Relaxed surfaces of YIn7N8 (P3m1)

Miller indices refer to the conventional cell with roughly a = 7.1 Å, c = 5.7 Å. A slab's termination, or an adsorbate's site, needn't be the most stable one. Unless it was free, the lattice is the bulk crystal's, which may come from another functional.

A (10-10) slab (14 In, 16 N and 2 Y atoms), relaxed in r2SCAN+rVV10 with the first 16 atoms held:
32
Lattice="5.7073 0 0 0 7.1438 0 0 0 25.6166" pbc="T T F"
In 0.009 1.779 10.745
In 0.009 5.365 10.745
N 3.543 1.791 10.751
N 3.543 5.353 10.751
N 0.687 0 11.726
In 2.843 0 11.754
N 0.682 3.572 11.78
In 2.86 3.572 11.78
Y 0.002 0 13.842
N 3.438 0 13.842
N 3.543 3.572 13.837
In 0.009 3.572 13.85
N 0.687 1.832 14.9
In 2.843 1.809 14.886
N 0.687 5.312 14.9
In 2.843 5.335 14.886
Y 0.009 3.572 7.509
N 3.536 0 7.715
N 3.609 3.572 7.71
In 5.566 0 8.03
In 2.895 1.805 8.647
In 2.895 5.338 8.647
N 0.707 1.822 8.666
N 0.707 5.322 8.666
In 0.045 1.814 17.024
N 3.589 1.797 16.963
In 0.045 5.329 17.024
N 3.589 5.347 16.963
In 2.714 0 17.687
In 2.7 3.572 17.727
N 0.684 0 17.894
N 0.677 3.572 18.012

A (11-20) slab (21 In, 24 N and 3 Y atoms), relaxed in r2SCAN+rVV10:
48
Lattice="5.7073 0 0 0 12.3734 0 0 0 26.025" pbc="T T F"
N 0.691 11.265 7.635
N 3.567 1.035 7.716
In 2.713 11.535 7.922
In 5.598 0.778 7.973
Y 0.031 4.278 9.289
N 0.698 2.149 9.411
In 2.893 2.169 9.412
In 0.021 10.182 9.36
N 3.563 10.268 9.448
N 3.613 4.157 9.471
N 0.664 8.147 9.46
In 2.703 8.353 9.718
N 0.679 11.379 11.133
In 0.025 1.071 11.213
N 3.553 1.056 11.219
N 0.681 5.112 11.221
In 2.865 5.103 11.208
In 0.013 7.166 11.239
In 2.846 11.402 11.233
N 3.557 7.174 11.251
N 0.707 2.061 13.013
In 2.888 2.074 13.013
In 0.004 4.118 13.013
N 3.544 4.129 13.013
N 0.683 8.179 13.013
In 2.838 8.203 13.013
Y 0.028 10.324 13.013
N 3.446 10.298 13.013
In 0.025 1.071 14.812
N 3.553 1.056 14.806
N 0.681 5.112 14.804
In 2.865 5.103 14.817
In 0.013 7.166 14.786
N 3.557 7.174 14.774
In 2.846 11.402 14.792
N 0.679 11.379 14.892
In 2.703 8.353 16.307
N 0.698 2.149 16.614
In 2.893 2.169 16.613
N 3.613 4.157 16.554
N 0.664 8.147 16.565
N 3.563 10.268 16.577
Y 0.031 4.278 16.736
In 0.021 10.182 16.665
In 5.598 0.778 18.052
In 2.713 11.535 18.103
N 3.567 1.035 18.309
N 0.691 11.265 18.39

A (10-10) slab (14 In, 16 N and 2 Y atoms), relaxed in r2SCAN+rVV10 with the first 16 atoms held:
32
Lattice="5.7073 0 0 0 7.1438 0 0 0 25.642" pbc="T T F"
N 3.543 0 10.742
Y 0.002 3.572 10.747
N 3.438 3.572 10.747
In 0.009 0 10.756
N 0.687 1.74 11.805
In 2.843 1.763 11.792
N 0.687 5.404 11.805
In 2.843 5.38 11.792
In 0.009 1.779 13.837
N 3.543 1.791 13.844
In 0.009 5.365 13.837
N 3.543 5.353 13.844
N 0.687 0 14.818
In 2.843 0 14.846
N 0.682 3.572 14.872
In 2.86 3.572 14.872
N 3.533 1.776 7.687
N 3.533 5.368 7.687
In 5.568 1.772 7.852
In 5.568 5.372 7.852
N 0.718 3.572 8.546
In 2.893 0 8.626
In 2.876 3.572 8.581
N 0.727 0 8.653
N 3.602 3.572 16.937
Y 0.013 0 17.026
N 3.454 0 16.965
In 0.05 3.572 17.018
In 2.703 1.826 17.742
In 2.703 5.318 17.742
N 0.692 1.829 17.983
N 0.692 5.315 17.983

A (21-30) slab (35 In, 40 N and 5 Y atoms), relaxed in r2SCAN+rVV10 with the first 32 atoms held:
80
Lattice="5.7073 0 0 0 18.9007 0 0 0 26.2275" pbc="T T F"
In 0.009 1.345 11.156
N 3.543 1.354 11.167
Y 0.002 10.8 11.163
N 3.438 10.8 11.163
N 0.687 18.243 11.502
In 2.843 18.234 11.528
N 0.687 8.723 11.562
In 2.843 8.75 11.557
In 0.009 4.733 12.33
N 3.543 4.72 12.333
In 0.009 14.173 12.34
N 3.543 14.177 12.327
N 0.682 2.7 12.722
In 2.86 2.7 12.722
In 2.843 12.168 12.741
N 0.687 12.185 12.762
In 0.009 8.095 13.495
N 3.543 8.104 13.505
Y 0.002 17.551 13.501
N 3.438 17.551 13.501
N 0.687 6.093 13.84
In 2.843 6.084 13.866
N 0.687 15.473 13.901
In 2.843 15.5 13.896
In 0.009 2.022 14.678
N 3.543 2.027 14.665
In 0.009 11.484 14.669
N 3.543 11.47 14.671
N 0.687 0.035 15.1
In 2.843 0.017 15.08
N 0.682 9.45 15.06
In 2.86 9.45 15.06
N 3.564 0.68 7.697
N 3.545 10.065 7.669
In 5.586 9.889 7.873
In 5.6 0.488 7.978
N 0.701 17.472 8.038
N 0.682 7.965 8.083
In 2.726 8.265 8.294
In 2.736 17.762 8.257
Y 0.028 4.132 8.65
N 3.54 13.503 8.84
N 3.611 4.055 8.856
In 5.586 13.435 9.003
N 0.703 11.483 9.053
In 2.869 11.519 9.098
N 0.696 2.07 9.184
In 2.893 2.09 9.178
In 0.007 7.348 10.045
N 3.55 7.363 10.041
In 0.015 16.838 9.961
N 3.558 16.84 10.015
N 0.684 5.339 10.37
In 2.866 5.329 10.367
N 0.709 14.831 10.376
In 2.875 14.819 10.351
In 0.02 14.81 15.833
N 3.568 14.835 15.822
Y 0.007 5.437 15.913
N 3.443 5.412 15.86
N 0.688 12.818 16.224
In 2.863 12.829 16.224
N 0.698 3.322 16.265
In 2.849 3.368 16.257
N 3.582 8.819 17.04
N 3.569 18.179 17.04
In 0.04 8.856 17.126
In 2.71 16.246 17.133
In 0.031 18.121 17.097
In 2.701 6.899 17.191
N 0.674 6.866 17.404
N 0.668 16.109 17.395
In 5.593 2.369 17.981
N 3.6 12.254 18.148
N 3.559 2.672 18.154
In 2.709 0.788 18.323
In 2.749 10.363 18.271
Y 0.058 12.357 18.313
N 0.697 10.327 18.484
N 0.686 0.564 18.636

A (0001) slab (14 In, 16 N and 2 Y atoms), relaxed in r2SCAN+rVV10 with the first 16 atoms held:
32
Lattice="7.1438 0 0 -3.5719 6.1867 0 0 0 24.5483" pbc="T T F"
In 1.763 1.018 10.492
In 5.38 1.018 10.492
In 0 4.124 10.509
In 3.572 4.151 10.492
N 3.572 2.062 11.086
N 0 2.068 11.191
N -1.781 5.153 11.191
N 1.781 5.153 11.191
In 0 2.054 13.365
Y 3.572 2.062 13.357
In -1.793 5.16 13.365
In 1.793 5.16 13.365
N 1.74 1.004 14.043
N 5.404 1.004 14.043
N 0 4.124 14.038
N 3.572 4.178 14.043
Y 3.572 2.062 7.536
In 0 2.066 7.653
In -1.783 5.154 7.653
In 1.783 5.154 7.653
N 1.774 1.024 8.252
N 5.37 1.024 8.252
N 0 4.124 8.293
N 3.572 4.139 8.252
In 1.761 1.017 16.269
In 5.382 1.017 16.269
In 0 4.124 16.293
In 3.572 4.153 16.269
N 3.572 2.062 16.398
N 0 2.069 16.665
N -1.78 5.152 16.665
N 1.78 5.152 16.665
